Relaxed surfaces of HfTaC2 (Fd-3m)

Miller indices refer to the conventional cell with roughly a = 9.1 Å. A slab's termination, or an adsorbate's site, needn't be the most stable one. Unless it was free, the lattice is the bulk crystal's, which may come from another functional.

A (100) slab (24 C, 12 Hf and 12 Ta atoms), relaxed in r2SCAN:
48
Lattice="6.4256 0 0 0 6.4256 0 0 0 26.4177" pbc="T T F"
C 4.819 1.547 7.5
C 1.606 1.551 7.535
C 1.606 4.875 7.535
C 4.819 4.879 7.5
Hf 0.003 3.213 7.59
Hf 3.21 3.213 7.59
Ta 0.003 0 7.693
Ta 3.21 0 7.693
C 0.037 0 9.759
C 3.176 0 9.759
Ta 1.606 1.638 9.839
Hf 4.819 1.627 9.847
C 0.036 3.213 9.799
C 3.177 3.213 9.799
Ta 1.606 4.787 9.839
Hf 4.819 4.798 9.847
C 1.606 1.645 12.048
C 1.606 4.781 12.048
Hf 0 0 12.074
Hf 3.213 0 12.074
C 4.819 1.644 12.11
Ta 3.214 3.213 12.071
Ta 6.425 3.213 12.071
C 4.819 4.781 12.11
Hf 1.606 1.606 14.344
Ta 4.819 1.607 14.347
C 3.251 3.213 14.308
C 6.388 3.213 14.308
Hf 1.606 4.819 14.344
Ta 4.819 4.818 14.347
C 3.251 0 14.37
C 6.387 0 14.37
Ta 3.245 0 16.579
Ta 6.394 0 16.579
C 4.819 1.57 16.618
Hf 3.234 3.213 16.571
Hf 6.405 3.213 16.571
C 4.819 4.855 16.618
C 1.606 1.57 16.659
C 1.606 4.856 16.659
Ta 1.606 1.604 18.725
Ta 1.606 4.822 18.725
Hf 4.819 1.604 18.828
Hf 4.819 4.822 18.828
C 0.056 0 18.883
C 3.157 0 18.883
C 0.059 3.213 18.918
C 3.153 3.213 18.918
